Relaxed structures from a DFT study of interstitial H at the intrinsic stacking fault on (111) in ZnS (F-43m)

They can include metastable forms and reference structures, such as a clean host or a free molecule. Learned potentials proposed many of the starting structures, and made any amorphous part.

A guest at one site (HS96Zn96, charge +1), relaxed in r2SCAN:
193
Lattice="11.4345 -6.6017 0 0 13.2034 0 0 0 24.9151" pbc="T T T"
Zn 5.727 -3.304 0.006
Zn 9.53 -3.296 0.007
Zn 0.002 0.001 0.009
Zn 3.817 0.001 0.007
Zn 7.625 0.001 -0.002
Zn 1.908 3.306 0.007
Zn 5.711 3.298 0.007
Zn 9.528 3.3 0.007
Zn 0.002 6.612 0.007
Zn 3.813 6.603 -0.002
Zn 7.622 6.602 0.007
Zn 1.91 9.902 0.007
S 5.724 -3.302 2.334
S 9.531 -3.299 2.335
S 0.002 0.001 2.337
S 3.813 0.001 2.335
S 7.625 0.001 2.326
S 1.907 3.303 2.335
S 5.715 3.3 2.334
S 9.53 3.303 2.335
S 0.002 6.608 2.334
S 3.813 6.603 2.326
S 7.625 6.602 2.335
S 1.908 9.905 2.335
Zn 7.628 -4.401 3.111
Zn 1.908 -1.099 3.11
Zn 5.721 -1.1 3.103
Zn 9.531 -1.097 3.103
Zn 0.002 2.202 3.11
Zn 3.81 2.2 3.111
Zn 7.623 2.201 3.103
Zn 1.908 5.505 3.103
Zn 5.717 5.502 3.103
Zn 9.531 5.503 3.11
Zn 0.002 8.807 3.112
Zn 3.815 8.803 3.103
S 7.629 -4.402 5.445
S 1.907 -1.098 5.445
S 5.72 -1.098 5.435
S 9.53 -1.098 5.435
S 0.002 2.201 5.445
S 3.81 2.2 5.445
S 7.625 2.201 5.435
S 1.909 5.503 5.435
S 5.718 5.503 5.435
S 9.531 5.503 5.445
S 0.002 8.808 5.445
S 3.814 8.803 5.435
Zn 9.533 -5.501 6.217
Zn 3.817 -2.201 6.202
Zn 7.625 -2.198 6.205
Zn 1.905 1.1 6.217
Zn 5.72 1.102 6.204
Zn 9.53 1.101 6.204
Zn 0.002 4.406 6.202
Zn 3.814 4.404 6.204
Zn 7.622 4.401 6.202
Zn 1.909 7.703 6.204
Zn 5.718 7.703 6.205
Zn 0.002 11.007 6.217
S 3.818 -2.202 8.539
S 7.622 -2.196 8.542
S 5.723 1.103 8.542
S 9.53 1.098 8.542
S 0.002 4.408 8.539
S 3.816 4.405 8.542
S 7.62 4.4 8.539
S 1.909 7.7 8.542
S 5.716 7.705 8.542
S 9.533 -5.501 8.562
S 1.906 1.101 8.562
S 0.002 11.006 8.562
Zn 5.722 -3.301 9.317
Zn 9.53 -3.288 9.303
Zn 0.002 0.001 9.325
Zn 3.824 -0.003 9.303
Zn 7.625 0.001 9.319
Zn 1.909 3.314 9.303
Zn 5.716 3.3 9.317
Zn 9.521 3.296 9.303
Zn 0.002 6.607 9.317
Zn 3.814 6.603 9.319
Zn 7.615 6.598 9.303
Zn 1.917 9.898 9.303
S 9.529 -3.274 11.649
S 3.836 -0.01 11.648
S 1.909 3.328 11.648
S 9.509 3.288 11.648
S 7.602 6.592 11.649
S 1.929 9.89 11.648
S 5.726 -3.303 11.662
S 0.002 0.001 11.724
S 7.625 0.001 11.664
S 5.713 3.299 11.662
S 0.002 6.611 11.662
S 3.814 6.603 11.664
Zn 9.463 -5.461 12.378
Zn 3.824 -2.205 12.435
Zn 7.619 -2.192 12.445
Zn 1.976 1.141 12.378
Zn 5.729 1.104 12.445
Zn 9.528 1.093 12.445
Zn 0.002 4.415 12.435
Zn 3.82 4.41 12.445
Zn 7.614 4.397 12.435
Zn 1.911 7.695 12.445
Zn 5.71 7.705 12.445
Zn 0.002 10.926 12.378
Zn 0.002 0.001 14.655
S 9.48 -5.471 14.753
S 3.827 -2.207 14.778
S 7.628 -2.198 14.788
S 1.959 1.131 14.752
S 5.718 1.099 14.788
S 9.529 1.104 14.788
S 0.002 4.418 14.778
S 3.811 4.403 14.788
S 7.612 4.395 14.778
S 1.91 7.705 14.788
S 5.72 7.701 14.788
S 0.002 10.945 14.752
Zn 5.732 -3.307 15.574
Zn 9.544 -3.263 15.569
Zn 3.838 -0.028 15.569
Zn 7.625 0.002 15.569
Zn 1.894 3.339 15.569
Zn 5.706 3.295 15.573
Zn 9.493 3.296 15.569
Zn 0.002 6.619 15.573
Zn 3.813 6.603 15.569
Zn 7.6 6.573 15.569
Zn 1.946 9.897 15.569
H 0 0.003 16.888
S 5.72 -3.3 17.904
S 9.524 -3.294 17.901
S 3.821 0.005 17.901
S 7.625 0.002 17.902
S 1.914 3.307 17.901
S 5.718 3.302 17.904
S 9.529 3.295 17.901
S 0.002 6.604 17.904
S 3.813 6.603 17.902
S 7.618 6.606 17.901
S 1.909 9.896 17.901
S 0.001 0.002 18.231
Zn 7.619 -4.396 18.7
Zn 5.732 -1.103 18.694
Zn 9.528 -1.086 18.694
Zn 3.82 2.206 18.7
Zn 7.615 2.193 18.694
Zn 1.91 5.516 18.694
Zn 5.706 5.499 18.694
Zn 0.002 8.796 18.7
Zn 3.823 8.795 18.694
Zn 2.03 -1.17 18.766
Zn 0.002 2.345 18.768
Zn 9.407 5.432 18.767
S 7.624 -4.399 21.022
S 5.72 -1.1 21.02
S 9.531 -1.097 21.02
S 3.815 2.203 21.022
S 7.623 2.202 21.021
S 1.907 5.505 21.021
S 5.718 5.502 21.02
S 0.002 8.803 21.022
S 3.815 8.804 21.02
S 1.919 -1.105 21.067
S 0.002 2.216 21.068
S 9.519 5.496 21.068
Zn 9.517 -5.492 21.828
Zn 3.835 -2.211 21.832
Zn 7.627 -2.197 21.808
Zn 1.921 1.11 21.828
Zn 5.72 1.099 21.808
Zn 9.528 1.102 21.808
Zn 0.002 4.428 21.832
Zn 3.811 4.405 21.808
Zn 7.603 4.39 21.832
Zn 1.911 7.704 21.808
Zn 5.718 7.701 21.808
Zn 0.002 10.989 21.828
S 9.529 -5.499 24.148
S 7.627 -2.2 24.134
S 1.909 1.103 24.148
S 5.718 1.1 24.134
S 9.53 1.104 24.134
S 3.812 4.402 24.134
S 1.908 7.705 24.134
S 5.721 7.702 24.134
S 0.002 11.003 24.148
S 3.82 -2.203 24.151
S 0.002 4.41 24.151
S 7.619 4.399 24.151
